Relaxed point defects in TaV2C2 (R-3m)

Each is one defect in a periodic cell, named by the atoms that it adds and removes. Nearby atoms may have rearranged, and its site needn't be the most stable one. Unless it was free, the lattice is the bulk crystal's, which may come from another functional.

One C vacancy (C31Ta16V32), relaxed in r2SCAN:
79
Lattice="6.0398 -3.4871 -7.0085 0 6.9742 -7.0085 6.0398 3.4871 7.0085" pbc="T T T"
Ta 6.04 3.487 -14.014
V 6.04 1.739 -11.628
V 4.526 4.361 -11.628
V 7.554 4.361 -11.628
V 6.04 3.487 -9.386
C 6.04 0.024 -8.365
C 4.527 2.613 -8.386
C 7.553 2.613 -8.386
C 3.041 5.219 -8.365
C 6.04 5.234 -8.386
C 9.039 5.219 -8.365
Ta 6.04 1.734 -7.041
Ta 3.032 1.75 -7.005
Ta 9.048 1.75 -7.005
Ta 4.522 4.363 -7.041
Ta 7.558 4.363 -7.041
Ta 6.04 6.96 -7.005
C 6.04 -1.738 -5.639
C 4.532 0.885 -5.643
C 7.547 0.885 -5.643
C 3.033 3.482 -5.643
C 9.047 3.482 -5.643
C 1.515 6.099 -5.639
C 4.54 6.093 -5.643
C 7.539 6.093 -5.643
C 10.565 6.099 -5.639
V 3.007 -0.006 -4.617
V 6.04 0.035 -4.63
V 9.072 -0.006 -4.617
V 1.499 2.607 -4.617
V 4.46 2.575 -4.564
V 7.62 2.575 -4.564
V 10.581 2.607 -4.617
V 3.05 5.213 -4.63
V 9.03 5.213 -4.63
V 6.04 5.312 -4.564
V 4.531 7.86 -4.617
V 7.548 7.86 -4.617
V 4.533 -0.866 -2.398
V 7.547 -0.866 -2.398
V 3.029 1.749 -2.417
V 9.051 1.749 -2.417
V 6.04 1.755 -2.401
V 1.516 4.359 -2.398
V 4.539 4.353 -2.401
V 7.54 4.353 -2.401
V 10.563 4.359 -2.398
V 3.023 6.969 -2.398
V 6.04 6.964 -2.417
V 9.056 6.969 -2.398
C 1.511 0.873 -1.37
C 4.531 0.873 -1.372
C 7.549 0.873 -1.372
C 10.568 0.873 -1.37
C 3.021 3.487 -1.372
C 6.04 3.487 -1.366
C 9.059 3.487 -1.372
C 4.53 6.101 -1.372
C 7.549 6.101 -1.372
C 6.04 8.716 -1.37
Ta 3.021 0.003 0.003
Ta 9.058 0.003 0.003
Ta 1.513 2.615 0.003
Ta 4.53 2.615 -0.006
Ta 7.55 2.615 -0.006
Ta 10.567 2.615 0.003
Ta 6.04 5.23 -0.006
Ta 4.531 7.844 0.003
Ta 7.548 7.844 0.003
C 3.02 1.744 1.364
C 6.04 1.749 1.362
C 9.059 1.744 1.364
C 4.535 4.356 1.362
C 7.545 4.356 1.362
C 6.04 6.974 1.364
V 6.04 3.487 2.406
V 4.525 2.612 4.616
V 7.555 2.612 4.616
V 6.04 5.236 4.616
